Relaxed structures from a DFT study of these cases:
- Al on Zn's site with added H near the interface of amorphous Al2O3 on amorphous InGaZn4O7
- Al on Zn's site near the interface of amorphous Al2O3 on amorphous InGaZn4O7

They can include metastable forms and reference structures, such as a clean host or a free molecule. Learned potentials proposed many of the starting structures, and made any amorphous part.

A periodic cell (Al53Ga11In11O155Zn43, charge +1), relaxed in r2SCAN:
273
Lattice="11 0 0 0 11 0 0 0 25.5228" pbc="T T T"
O 2.18 0.314 0.02
Al 3.62 1.35 0.044
Zn 3.572 4.377 0.061
Zn 0.555 1.335 0.162
O 5.52 3.889 0.179
O 8.561 7.751 0.186
Zn 2.308 6.903 0.288
Al 10.684 4.588 0.358
Zn 5.092 8.634 0.375
Ga 6.646 0.502 0.516
Zn 10.528 7.903 0.45
O 7.004 9.731 0.585
In 7.556 5.821 0.66
O 3.207 8.815 0.779
Zn 8.609 2.329 1.409
O 6.002 7.199 1.446
O 2.992 5.598 1.456
O 3.945 1.887 1.705
O 10.422 1.579 1.808
O 6.864 1.369 2.128
O 7.758 3.999 2.072
O 0.845 7.614 2.134
In 7.735 8.454 2.123
O 10.854 4.48 2.153
In 5.705 3.205 2.28
Zn 4.454 6.524 2.402
Zn 1.347 5.726 2.582
O 8.692 6.616 2.605
Zn 2.363 8.876 2.583
Zn 10.654 10.898 2.702
Ga 3.039 0.964 3.028
O 9.524 9.367 2.962
O 1.65 10.676 3.01
Zn 0.319 2.779 3.168
O 4.863 4.881 3.34
Zn 10.449 7.671 3.545
In 8.933 4.823 3.655
O 3.78 7.915 3.652
O 6.939 9.594 3.658
O 2.142 2.402 3.848
Zn 6.285 0.626 3.856
O 4.356 10.998 3.855
O 5.49 2.519 4.389
O 1.948 5.484 4.471
Zn 5.288 8.919 4.462
Ga 8.639 10.031 4.603
O 10.271 0.204 4.744
O 10.191 3.371 4.718
In 3.421 3.843 4.67
Zn 5.742 5.748 4.852
O 0.884 8.412 4.906
Zn 1.026 10.368 4.967
O 9.943 6.317 5.075
Zn 2.566 7.332 5.08
O 7.56 5.013 5.3
O 7.659 0.447 5.363
O 6.351 7.388 5.591
Zn 4.267 0.478 5.723
In 0.376 4.818 5.761
O 8.919 8.679 5.833
Zn 9.425 1.585 5.901
Ga 8.132 6.872 5.924
O 4.629 4.673 6.107
In 6.444 3.23 6.186
O 5.092 9.754 6.21
O 2.386 0.019 6.252
O 1.827 3.519 6.639
In 10.736 7.962 6.643
O 3.107 7.942 6.874
Zn 6.652 10.823 6.927
O 5.344 1.447 7.038
Zn 1.536 1.591 7.021
O 8.192 2.445 7.153
Zn 5.387 8.214 7.303
O 0.594 6.161 7.43
Al 2.596 9.589 7.4
O 10.712 1.437 7.576
O 8.756 6.921 7.746
O 0.837 9.368 7.715
Zn 4.687 5.089 7.995
O 6.256 4.024 8.218
Zn 2.342 6.78 8.248
Zn 9.715 2.854 8.533
Ga 1.986 3.79 8.504
O 5.574 6.761 8.514
O 6.711 9.651 8.487
Zn 4.218 1.086 8.583
O 3.564 10.226 8.724
Zn 0.037 10.862 8.695
Zn 6.991 2.328 8.796
O 2.555 2.063 8.86
Zn 7.307 5.622 8.852
Zn 10.261 5.715 8.954
O 3.103 5.105 9.093
In 8.339 8.524 9.165
O 8.801 4.472 9.326
O 0.401 3.973 9.393
O 9.504 10.149 9.708
O 5.671 1.334 9.921
O 2.434 7.667 9.902
O 8.562 2.044 10.062
O 10.454 7.141 10.249
Zn 5.795 10.264 10.21
O 1.154 10.976 10.301
O 7.524 7.077 10.411
Zn 5.51 7.27 10.378
In 2.834 9.599 10.67
Ga 8.607 0.404 10.868
In 2.143 1.702 10.99
Ga 8.424 3.683 11.098
Ga 1.093 7.249 11.064
Zn 3.463 5.117 11.224
O 4.785 8.876 11.19
O 6.594 3.9 11.314
Ga 5.402 2.468 11.365
O 3.704 3.189 11.434
Zn 0.409 4.398 11.361
O 7.242 10.399 11.445
Zn 10.789 9.968 11.45
O 3.542 0.311 11.745
Zn 8.983 6.946 11.729
O 9.607 4.941 11.827
O 4.942 6.158 11.93
O 1.706 5.753 12.046
O 1.221 8.802 12.038
O 9.829 0.446 12.213
O 0.735 2.681 12.166
O 9.44 8.648 12.632
Zn 6.465 5.3 12.76
O 8.451 2.636 12.854
Zn 4.754 7.866 12.97
O 5.645 1.628 13.097
Zn 7.805 9.574 13.085
Ga 10.194 2.02 13.158
Al 4.143 0.52 13.372
O 8.001 6.242 13.586
Zn 0.039 8.571 13.702
Zn 9.669 5.295 13.787
O 3.025 7.53 13.859
Al 2.02 6.066 14.021
Ga 7.12 2.419 14.1
Zn 1.588 2.693 14.145
Zn 4.325 3.246 14.075
O 6.352 8.33 14.095
O 3.196 1.651 14.221
O 2.741 4.422 14.216
O 0.229 6.66 14.219
O 6.191 4.072 14.321
O 4.243 9.979 14.303
O 0.216 1.266 14.436
O 10.499 3.726 14.385
O 7.216 10.648 14.613
O 1.254 9.63 14.821
Al 2.872 8.918 14.929
Al 7.574 7.309 14.965
Al 5.793 9.768 15.256
Al 0.379 10.998 15.554
O 7.806 1.899 15.752
O 9.055 7.825 15.821
O 9.723 10.419 15.947
Al 8.144 0.192 15.978
O 4.352 5.687 16.006
O 1.832 6.006 15.973
O 4.585 3.233 16.139
Al 10.75 3.76 16.105
Al 2.965 4.434 16.141
Al 5.904 4.777 16.05
Al 0.195 6.704 16.051
O 1.492 3.252 16.247
O 6.822 6.373 16.224
O 5.319 0.156 16.548
O 10.108 5.411 16.58
O 3.196 8.419 16.578
O 6.377 8.901 16.696
O 7.397 4.154 16.978
Al 9.736 8.961 16.963
O 0.917 0.521 17.064
Al 4.834 1.779 17.105
O 0.34 8.191 17.057
O 9.849 2.853 17.246
Al 3.518 6.488 17.407
Al 1.613 1.994 17.528
Al 7.957 2.529 17.528
Al 8.55 5.369 17.538
O 7.737 0.032 17.721
Al 6.425 7.459 17.795
Al 1.933 8.659 17.82
O 3.283 1.539 17.94
O 3.068 4.723 17.926
Al 6.082 10.247 17.974
O 6.16 2.337 18.2
O 5.029 6.553 18.434
O 7.788 6.604 18.564
O 2.424 7.2 18.62
O 9.477 9.431 18.663
O 2.223 10.034 18.844
O 1.09 2.938 18.923
O 8.777 1.908 19.107
Al 10.195 3.073 19.107
O 9.174 4.578 19.092
O 5.983 8.822 19.077
Al 8.941 0.144 19.242
O 5.088 0.136 19.321
Al 3.327 0.347 19.253
Al 2.504 4.18 19.48
Al 5.739 3.098 19.718
O 3.938 3.106 20.109
O 6.455 4.691 20.055
O 1.135 5.294 20.068
Al 5.191 5.931 20.082
Al 9.998 8.504 20.063
Al 8.184 5.622 20.152
O 0.726 8.409 20.151
O 10.674 0.254 20.267
Al 2.021 6.962 20.33
Al 1.182 10.142 20.423
O 9.338 6.991 20.472
O 3.569 5.582 20.641
Al 5.039 8.646 20.57
O 7.754 10.805 20.559
O 2.445 0.426 20.796
Al 6.103 0.344 20.853
O 10.531 3.034 20.95
O 3.307 8.341 20.978
O 5.907 2.067 21.148
O 5.852 7.159 21.194
Al 0.564 4.371 21.428
O 9.517 9.187 21.649
Al 10.741 1.432 21.675
O 5.296 9.989 21.664
Al 4.264 2.63 21.85
O 8.366 5.547 22.032
O 2.177 3.773 22.063
O 1.826 6.64 22.144
Al 9.023 7.298 22.193
Al 8.402 10.485 22.232
O 0.952 10.065 22.37
O 9.232 1.129 22.531
Al 3.283 5.341 22.512
Al 2.351 0.319 22.585
Al 2.966 8.078 22.746
O 3.961 1.151 22.784
O 4.711 4.084 22.822
O 6.837 0.321 23.012
O 1.063 1.613 22.955
O 10.785 4.821 22.974
O 7.63 7.936 23.016
Al 5.969 7.223 23.086
O 4.203 6.838 23.171
Al 8.953 4.583 23.348
O 10.424 7.496 23.291
O 7.55 3.381 23.411
Al 10.613 9.312 23.382
Al 5.072 10.57 23.391
O 3.257 9.851 23.501
Al 7.898 1.66 23.557
Al 0.802 6.361 23.656
Al 1.642 3.271 23.779
O 8.964 9.949 23.904
Al 6.036 4.218 24.004
O 2.287 5.107 24.112
O 5.755 8.871 24.1
O 6.525 5.883 24.221
O 1.924 7.877 24.222
Al 7.703 8.889 24.56
O 3.015 2.737 24.766
Al 2.118 9.568 25.018
O 5.047 0.413 25.099
O 0.395 3.172 25.113
O 9.074 4.738 25.137
O 0.293 9.548 25.106
O 8.019 1.477 25.286
O 0.352 6.154 25.443

A periodic cell (Al53Ga11In11O155Zn43, net moment 1 μB), relaxed in r2SCAN:
273
Lattice="11 0 0 0 11 0 0 0 25.5228" pbc="T T T"
Al 3.617 1.355 0.032
Zn 3.557 4.393 0.051
Zn 0.552 1.337 0.199
O 5.504 3.887 0.17
O 8.552 7.76 0.182
Al 10.678 4.58 0.35
Zn 2.249 6.952 0.366
Zn 10.506 7.897 0.444
Zn 5.077 8.632 0.384
Ga 6.636 0.505 0.516
O 7 9.736 0.6
In 7.553 5.817 0.673
O 3.194 8.838 0.791
Zn 8.608 2.327 1.423
O 5.991 7.203 1.436
O 2.99 5.6 1.456
O 3.948 1.88 1.692
O 10.412 1.561 1.82
O 6.854 1.374 2.129
O 7.734 3.984 2.074
O 10.851 4.469 2.138
O 0.852 7.603 2.1
In 7.72 8.446 2.148
In 5.679 3.202 2.292
Zn 4.462 6.508 2.409
Zn 1.344 5.696 2.593
O 8.667 6.59 2.557
Zn 2.352 8.88 2.62
Zn 10.655 10.896 2.759
Ga 3.047 0.958 3.024
O 9.512 9.353 3.007
O 1.653 10.685 3.014
Zn 0.325 2.78 3.178
O 4.884 4.876 3.368
Zn 10.484 7.677 3.543
O 3.786 7.908 3.644
In 8.926 4.825 3.651
O 6.933 9.555 3.715
Zn 6.345 0.577 3.824
O 2.156 2.408 3.831
O 4.401 10.964 3.797
O 5.412 2.464 4.456
O 1.933 5.489 4.473
Zn 5.194 9.015 4.485
O 10.187 3.376 4.714
In 3.406 3.864 4.71
Ga 8.657 10.007 4.667
O 10.282 0.19 4.785
O 0.953 8.446 4.838
Zn 5.747 5.816 4.874
O 9.937 6.358 5.042
Zn 1.085 10.418 5.03
Zn 2.598 7.295 5.088
O 7.556 5.043 5.295
O 7.631 0.41 5.392
Zn 4.361 0.748 5.601
O 6.397 7.457 5.619
In 0.353 4.843 5.783
Zn 9.461 1.607 5.907
O 8.985 8.707 5.948
Ga 8.186 6.891 5.955
O 4.656 4.715 6.115
O 2.522 0.188 6.166
In 6.474 3.283 6.19
O 4.801 9.79 6.292
O 1.865 3.569 6.639
In 10.881 8.07 6.63
O 3.198 7.872 6.857
Zn 6.58 10.82 6.932
Zn 1.562 1.635 6.995
O 5.419 1.478 7.084
O 8.229 2.482 7.133
Al 2.992 9.672 7.201
Zn 5.461 8.178 7.283
O 0.598 6.234 7.432
O 1.106 9.49 7.547
O 10.753 1.452 7.576
O 8.699 6.856 7.784
Zn 4.69 5.098 8.01
O 6.26 4.023 8.235
Zn 2.367 6.831 8.252
O 6.693 9.595 8.418
Zn 9.744 2.872 8.523
Ga 1.997 3.822 8.508
O 5.583 6.75 8.548
Zn 4.236 1.151 8.59
Zn 0.169 10.827 8.622
O 3.679 10.264 8.742
Zn 7.012 2.324 8.773
O 2.575 2.101 8.886
Zn 7.316 5.623 8.851
Zn 10.248 5.744 8.924
O 3.114 5.125 9.124
In 8.349 8.521 9.143
O 8.812 4.469 9.346
O 0.408 4.005 9.384
O 9.578 10.134 9.618
O 5.699 1.337 9.934
O 2.458 7.664 9.928
O 8.578 2.037 10.043
Zn 5.77 10.254 10.15
O 10.478 7.141 10.256
O 1.182 10.977 10.291
O 7.54 7.096 10.43
Zn 5.534 7.279 10.397
In 2.85 9.609 10.626
Ga 8.648 0.369 10.776
In 2.162 1.71 10.992
Ga 8.44 3.68 11.089
Ga 1.112 7.247 11.077
Zn 3.479 5.127 11.208
O 4.792 8.884 11.201
O 6.614 3.896 11.333
Zn 0.413 4.408 11.345
O 7.303 10.304 11.313
Ga 5.425 2.467 11.37
Zn 10.809 9.957 11.411
O 3.731 3.197 11.493
O 3.545 0.311 11.747
Zn 9.003 6.95 11.721
O 9.616 4.941 11.836
O 4.951 6.158 11.944
O 1.232 8.807 12.043
O 1.716 5.751 12.064
O 9.822 0.425 12.169
O 0.734 2.681 12.154
O 9.448 8.646 12.639
Zn 6.484 5.306 12.755
O 8.467 2.633 12.86
Zn 4.75 7.87 12.961
Zn 7.801 9.585 13.032
O 5.66 1.608 13.101
Ga 10.199 1.99 13.12
Al 4.14 0.524 13.371
O 8.012 6.236 13.599
Zn 0.051 8.578 13.691
Zn 9.681 5.29 13.785
O 3.031 7.531 13.869
Zn 4.317 3.258 14.033
Al 2.024 6.067 14.017
Ga 7.126 2.418 14.093
Zn 1.575 2.701 14.138
O 6.357 8.332 14.085
O 3.192 1.66 14.216
O 2.737 4.425 14.228
O 0.239 6.667 14.231
O 6.191 4.066 14.314
O 4.244 9.985 14.306
O 0.21 1.253 14.414
O 10.529 3.731 14.388
O 7.23 10.641 14.593
O 1.26 9.631 14.829
Al 2.877 8.921 14.931
Al 7.578 7.313 14.959
Al 5.803 9.766 15.238
Al 0.381 0.001 15.548
O 7.806 1.894 15.75
O 9.045 7.829 15.835
O 9.727 10.421 15.949
Al 8.144 0.187 15.968
Al 5.906 4.774 16.037
O 4.356 5.685 16.006
O 1.845 6.012 15.99
O 4.585 3.232 16.127
Al 10.759 3.768 16.107
Al 2.976 4.425 16.139
Al 0.207 6.706 16.056
O 6.824 6.374 16.219
O 1.497 3.252 16.252
O 5.329 0.161 16.538
O 10.115 5.418 16.587
O 3.199 8.424 16.581
O 6.367 8.901 16.688
O 7.4 4.155 16.969
Al 9.738 8.964 16.963
O 0.915 0.53 17.058
Al 4.836 1.781 17.092
O 0.341 8.194 17.06
O 9.851 2.86 17.241
Al 3.507 6.485 17.397
Al 1.617 1.998 17.529
Al 7.959 2.531 17.517
Al 8.547 5.376 17.53
O 7.739 0.021 17.713
Al 6.418 7.458 17.785
Al 1.935 8.659 17.819
O 3.287 1.536 17.934
O 3.073 4.717 17.928
Al 6.081 10.246 17.965
O 6.161 2.337 18.191
O 5.021 6.558 18.43
O 7.781 6.605 18.562
O 2.421 7.199 18.619
O 9.481 9.432 18.664
O 2.22 10.037 18.839
O 1.09 2.937 18.924
O 8.777 1.905 19.096
Al 10.192 3.076 19.101
O 9.169 4.58 19.087
O 5.983 8.822 19.071
Al 8.939 0.143 19.236
Al 3.329 0.346 19.25
O 5.09 0.134 19.318
Al 2.505 4.183 19.485
Al 5.738 3.095 19.71
O 6.451 4.689 20.046
O 3.939 3.1 20.104
O 1.129 5.298 20.064
Al 8.18 5.625 20.148
Al 5.188 5.93 20.074
O 0.726 8.411 20.15
Al 9.999 8.505 20.064
O 10.674 0.256 20.262
Al 2.021 6.964 20.329
Al 1.181 10.144 20.423
O 9.334 6.994 20.468
O 3.566 5.578 20.633
Al 5.041 8.642 20.565
O 7.755 10.805 20.555
O 2.449 0.421 20.792
Al 6.104 0.341 20.854
O 10.522 3.036 20.942
O 3.31 8.338 20.976
O 5.909 2.066 21.14
O 5.855 7.155 21.186
Al 0.558 4.372 21.422
O 9.517 9.189 21.647
Al 10.738 1.435 21.669
O 5.3 9.983 21.661
Al 4.266 2.627 21.845
O 2.174 3.771 22.044
O 8.362 5.548 22.025
O 1.828 6.644 22.14
Al 9.022 7.298 22.193
Al 8.4 10.485 22.231
O 0.95 10.066 22.366
O 9.23 1.131 22.527
Al 3.28 5.336 22.507
Al 2.348 0.319 22.585
O 3.962 1.147 22.774
O 4.711 4.083 22.811
Al 2.97 8.072 22.75
O 1.064 1.617 22.933
O 6.835 0.322 23.002
O 10.778 4.819 22.965
O 7.628 7.941 23.012
Al 5.972 7.218 23.085
O 4.208 6.83 23.159
Al 8.945 4.584 23.346
O 10.429 7.494 23.282
O 7.544 3.378 23.401
Al 10.611 9.311 23.381
Al 5.07 10.564 23.389
O 3.257 9.846 23.492
Al 7.896 1.66 23.559
Al 0.814 6.359 23.661
Al 1.638 3.268 23.77
O 8.96 9.95 23.902
Al 6.03 4.217 24.005
O 2.276 5.096 24.093
O 5.753 8.87 24.105
O 6.53 5.879 24.212
O 1.937 7.865 24.231
Al 7.696 8.892 24.567
O 3.017 2.742 24.751
Al 2.115 9.568 25.017
O 5.045 0.414 25.087
O 0.39 3.163 25.102
O 9.068 4.733 25.131
O 0.292 9.537 25.096
O 8.009 1.481 25.287
O 0.34 6.147 25.432
O 2.174 0.323 25.508

A periodic cell (Al53Ga11In11O155Zn43, charge +1), relaxed in r2SCAN:
273
Lattice="11 0 0 0 11 0 0 0 25.5228" pbc="T T T"
O 2.177 0.315 0.036
Al 3.615 1.352 0.048
Zn 3.567 4.377 0.062
Zn 0.549 1.331 0.186
O 5.513 3.888 0.186
O 8.554 7.763 0.197
Zn 2.314 6.9 0.283
Al 10.679 4.587 0.354
Zn 10.52 7.904 0.444
Zn 5.079 8.641 0.382
Ga 6.642 0.512 0.515
O 6.997 9.741 0.606
In 7.554 5.83 0.668
O 3.193 8.814 0.789
Zn 8.613 2.34 1.417
O 5.994 7.205 1.446
O 2.992 5.599 1.462
O 3.947 1.889 1.709
O 10.417 1.577 1.833
O 6.859 1.38 2.134
O 7.745 3.994 2.091
O 10.845 4.482 2.147
O 0.818 7.619 2.122
In 7.715 8.458 2.147
In 5.688 3.206 2.293
Zn 4.457 6.521 2.407
Zn 1.332 5.734 2.567
O 8.674 6.616 2.595
Zn 2.331 8.874 2.596
Zn 10.649 10.907 2.759
Ga 3.035 0.958 3.024
O 9.495 9.378 3.008
O 1.644 10.684 3.031
Zn 0.327 2.797 3.175
O 4.885 4.886 3.365
Zn 10.449 7.685 3.551
O 3.769 7.912 3.644
In 8.928 4.838 3.662
O 6.912 9.556 3.717
Zn 6.326 0.58 3.821
O 2.155 2.416 3.837
O 4.386 10.973 3.81
O 5.415 2.478 4.447
O 1.93 5.489 4.456
Zn 5.182 9.008 4.487
O 10.198 3.397 4.721
In 3.409 3.873 4.684
Ga 8.638 10.014 4.66
O 10.268 0.2 4.791
Zn 5.74 5.812 4.88
O 0.92 8.435 4.857
Zn 1.06 10.402 5.036
O 9.934 6.344 5.069
Zn 2.575 7.305 5.079
O 7.549 5.043 5.303
O 7.612 0.409 5.395
Zn 4.34 0.716 5.616
O 6.384 7.449 5.628
In 0.363 4.853 5.772
Zn 9.447 1.587 5.929
O 8.973 8.696 5.914
Ga 8.17 6.892 5.968
O 4.635 4.708 6.11
O 2.494 0.175 6.173
In 6.46 3.274 6.19
O 4.783 9.775 6.293
O 1.835 3.569 6.639
In 10.843 8.049 6.645
O 3.171 7.862 6.852
Zn 6.566 10.819 6.936
Zn 1.552 1.63 7.005
O 5.392 1.473 7.075
O 8.217 2.48 7.13
Al 2.962 9.656 7.206
Zn 5.455 8.183 7.296
O 0.585 6.214 7.429
O 10.741 1.45 7.582
O 1.073 9.47 7.55
O 8.716 6.894 7.792
Zn 4.681 5.096 8.009
O 6.253 4.026 8.221
Zn 2.352 6.824 8.252
O 6.679 9.591 8.414
Zn 9.739 2.862 8.539
Ga 1.984 3.817 8.509
O 5.578 6.745 8.546
Zn 4.225 1.139 8.599
Zn 0.165 10.822 8.629
O 3.655 10.255 8.739
Zn 7.006 2.34 8.784
O 2.559 2.092 8.867
Zn 7.308 5.626 8.864
Zn 10.234 5.743 8.944
O 3.101 5.123 9.108
In 8.325 8.536 9.201
O 8.799 4.463 9.337
O 0.393 4.003 9.378
O 9.574 10.141 9.604
O 5.697 1.332 9.928
O 2.439 7.661 9.923
O 8.566 2.034 10.043
Zn 5.751 10.256 10.161
O 10.461 7.149 10.256
O 1.173 10.976 10.294
O 7.526 7.071 10.435
Zn 5.517 7.268 10.4
In 2.838 9.6 10.633
Ga 8.642 0.365 10.771
In 2.156 1.704 10.995
Ga 8.428 3.677 11.098
Ga 1.096 7.248 11.08
Zn 3.464 5.122 11.22
O 4.782 8.877 11.197
O 6.6 3.897 11.318
O 7.326 10.24 11.269
Ga 5.412 2.467 11.368
O 3.715 3.191 11.444
Zn 0.405 4.402 11.351
Zn 10.805 9.966 11.433
O 3.554 0.307 11.731
Zn 8.991 6.943 11.739
O 9.608 4.939 11.831
O 4.94 6.152 11.944
O 1.227 8.808 12.042
O 0.722 2.674 12.143
O 1.704 5.747 12.054
O 9.802 0.428 12.171
O 9.446 8.648 12.631
Zn 6.471 5.3 12.76
O 8.455 2.634 12.853
Zn 4.746 7.865 12.97
Zn 7.797 9.583 13.033
O 5.66 1.6 13.085
Ga 10.189 1.994 13.127
Al 4.141 0.516 13.362
O 8.006 6.233 13.593
Zn 0.042 8.572 13.699
Zn 9.673 5.281 13.789
O 3.022 7.527 13.864
Al 2.016 6.064 14.024
Ga 7.119 2.413 14.094
Zn 1.57 2.695 14.141
Zn 4.316 3.252 14.063
O 6.358 8.332 14.081
O 3.189 1.659 14.191
O 2.731 4.42 14.22
O 0.227 6.659 14.22
O 6.184 4.061 14.314
O 4.24 9.979 14.3
O 0.214 1.239 14.399
O 10.514 3.714 14.385
O 7.223 10.645 14.584
O 1.254 9.623 14.828
Al 2.872 8.916 14.931
Al 7.575 7.31 14.961
Al 5.799 9.766 15.238
Al 0.374 10.995 15.546
O 7.803 1.893 15.747
O 9.052 7.821 15.827
O 9.719 10.415 15.944
Al 8.139 0.186 15.965
Al 5.9 4.774 16.044
O 4.347 5.681 16.005
O 1.828 6.005 15.979
O 4.578 3.228 16.132
Al 10.75 3.76 16.107
Al 2.962 4.428 16.14
Al 0.19 6.705 16.051
O 1.49 3.247 16.247
O 6.813 6.374 16.215
O 5.325 0.158 16.536
O 10.105 5.409 16.58
O 3.196 8.417 16.58
O 6.377 8.902 16.685
O 7.395 4.152 16.972
Al 9.733 8.96 16.964
O 0.909 0.528 17.053
Al 4.832 1.778 17.1
O 0.336 8.189 17.06
O 9.844 2.854 17.244
Al 3.511 6.486 17.404
Al 1.61 1.993 17.528
Al 7.953 2.525 17.522
Al 8.548 5.365 17.536
O 7.735 0.03 17.713
Al 6.419 7.456 17.786
Al 1.93 8.655 17.819
O 3.28 1.535 17.936
O 3.064 4.72 17.927
Al 6.08 10.245 17.964
O 6.155 2.336 18.197
O 5.023 6.553 18.432
O 7.782 6.602 18.559
O 2.42 7.198 18.622
O 9.475 9.432 18.665
O 2.212 10.034 18.839
O 1.085 2.936 18.923
O 8.772 1.907 19.104
Al 10.19 3.072 19.107
O 9.17 4.579 19.093
O 5.979 8.821 19.07
Al 8.936 0.144 19.24
Al 3.322 0.343 19.248
O 5.084 0.131 19.313
Al 2.498 4.179 19.48
Al 5.734 3.099 19.714
O 3.933 3.106 20.11
O 6.449 4.692 20.055
O 1.13 5.293 20.07
Al 5.187 5.934 20.08
Al 9.993 8.506 20.066
Al 8.178 5.624 20.151
O 0.721 8.407 20.155
O 10.671 0.254 20.268
Al 2.018 6.961 20.331
Al 1.178 10.141 20.423
O 9.325 6.996 20.473
O 3.566 5.583 20.644
Al 5.038 8.648 20.567
O 7.75 10.806 20.56
Al 6.097 0.344 20.842
O 2.446 0.422 20.794
O 10.526 3.034 20.95
O 3.305 8.344 20.979
O 5.904 2.066 21.144
O 5.849 7.161 21.195
Al 0.559 4.37 21.429
Al 10.737 1.431 21.675
O 9.511 9.19 21.653
O 5.298 9.991 21.664
Al 4.264 2.63 21.85
O 8.36 5.549 22.034
O 2.172 3.775 22.066
O 1.823 6.642 22.146
Al 9.015 7.301 22.196
Al 8.395 10.488 22.235
O 0.95 10.064 22.368
O 9.229 1.131 22.534
Al 3.279 5.341 22.514
Al 2.348 0.319 22.583
Al 2.962 8.081 22.747
O 3.958 1.153 22.784
O 4.708 4.084 22.826
O 6.834 0.324 23.022
O 1.062 1.612 22.951
O 10.779 4.82 22.977
O 7.624 7.938 23.024
Al 5.965 7.224 23.09
O 4.199 6.841 23.174
O 10.418 7.497 23.293
O 7.545 3.381 23.415
Al 8.945 4.585 23.35
Al 10.607 9.315 23.381
Al 5.07 10.575 23.391
O 3.253 9.855 23.505
Al 7.898 1.662 23.564
Al 0.798 6.363 23.656
Al 1.636 3.266 23.78
O 8.958 9.952 23.908
Al 6.032 4.219 24.011
O 2.285 5.108 24.115
O 5.753 8.877 24.11
O 6.519 5.884 24.227
O 1.92 7.879 24.223
Al 7.696 8.895 24.57
O 3.008 2.736 24.769
Al 2.112 9.57 25.024
O 5.044 0.419 25.101
O 0.387 3.164 25.115
O 9.066 4.739 25.141
O 0.288 9.552 25.103
O 8.019 1.485 25.296
O 0.349 6.152 25.442
